Relaxed crystal structures

Ti4C3N (Pm-3m), relaxed in LDA:
{"group": "Pm-3m", "cell": {"a": 4.237}, "sites": [["Ti", "1b", 0.5, 0.5, 0.5], ["Ti", "3d", 0.5, 0, 0], ["N", "1a", 0, 0, 0], ["C", "3c", 0, 0.5, 0.5]]}

Ta4C3N (P63/mmc), relaxed in r2SCAN:
{"group": "P6_3/mmc", "cell": {"a": 3.135, "c": 20.87}, "sites": [["Ta", "4e", 0, 0, 0.181], ["Ta", "4f", "1/3", "2/3", 0.0642], ["N", "2c", "1/3", "2/3", 0.25], ["C", "2a", 0, 0, 0], ["C", "4f", "1/3", "2/3", 0.6236]]}

V4C3N (Pm-3m), relaxed in r2SCAN:
{"group": "Pm-3m", "cell": {"a": 4.143}, "sites": [["V", "1b", 0.5, 0.5, 0.5], ["V", "3d", 0.5, 0, 0], ["N", "1a", 0, 0, 0], ["C", "3c", 0, 0.5, 0.5]]}

TaBe4C3 (R-3m), relaxed in r2SCAN:
{"group": "R-3m", "cell": {"a": 3.096, "c": 45.654}, "sites": [["Ta", "6c", 0, 0, 0.3605], ["Be", "6c", 0, 0, 0.0708], ["Be", "6c", 0, 0, 0.2347], ["Be", "6c", 0, 0, 0.4591], ["Be", "6c", 0, 0, 0.153], ["C", "3a", 0, 0, 0], ["C", "6c", 0, 0, 0.2747], ["C", "6c", 0, 0, 0.1122], ["C", "3b", 0, 0, 0.5]]}

WBe4C3 (P63/mmc), relaxed in r2SCAN:
{"group": "P6_3/mmc", "cell": {"a": 3.008, "c": 15.424}, "sites": [["W", "2d", "1/3", "2/3", 0.75], ["Be", "4e", 0, 0, 0.1236], ["Be", "4f", "1/3", "2/3", 0.0403], ["C", "2a", 0, 0, 0], ["C", "4f", "1/3", "2/3", 0.1597]]}

TaBe4C3 (P63/mmc), relaxed in r2SCAN:
{"group": "P6_3/mmc", "cell": {"a": 3.061, "c": 15.499}, "sites": [["Ta", "2d", "1/3", "2/3", 0.75], ["Be", "4e", 0, 0, 0.1237], ["Be", "4f", "1/3", "2/3", 0.0396], ["C", "2a", 0, 0, 0], ["C", "4f", "1/3", "2/3", 0.1583]]}

TaBe4C3 (P3m1), relaxed in r2SCAN:
{"group": "P3m1", "cell": {"a": 3.065, "c": 15.554}, "sites": [["Ta", "1a", 0, 0, 0.0891], ["Ta", "1a", 0, 0, 0.907], ["C", "1b", "1/3", "2/3", -0.0044], ["C", "1b", "1/3", "2/3", 0.1809], ["C", "1c", "2/3", "1/3", 0.3392], ["C", "1a", 0, 0, 0.4995], ["C", "1b", "1/3", "2/3", 0.6597], ["C", "1c", "2/3", "1/3", 0.8175], ["Be", "1c", "2/3", "1/3", 0.215], ["Be", "1b", "1/3", "2/3", 0.2979], ["Be", "1a", 0, 0, 0.3775], ["Be", "1c", "2/3", "1/3", 0.4584], ["Be", "1b", "1/3", "2/3", 0.5383], ["Be", "1a", 0, 0, 0.6192], ["Be", "1c", "2/3", "1/3", 0.6987], ["Be", "1b", "1/3", "2/3", 0.7815]]}
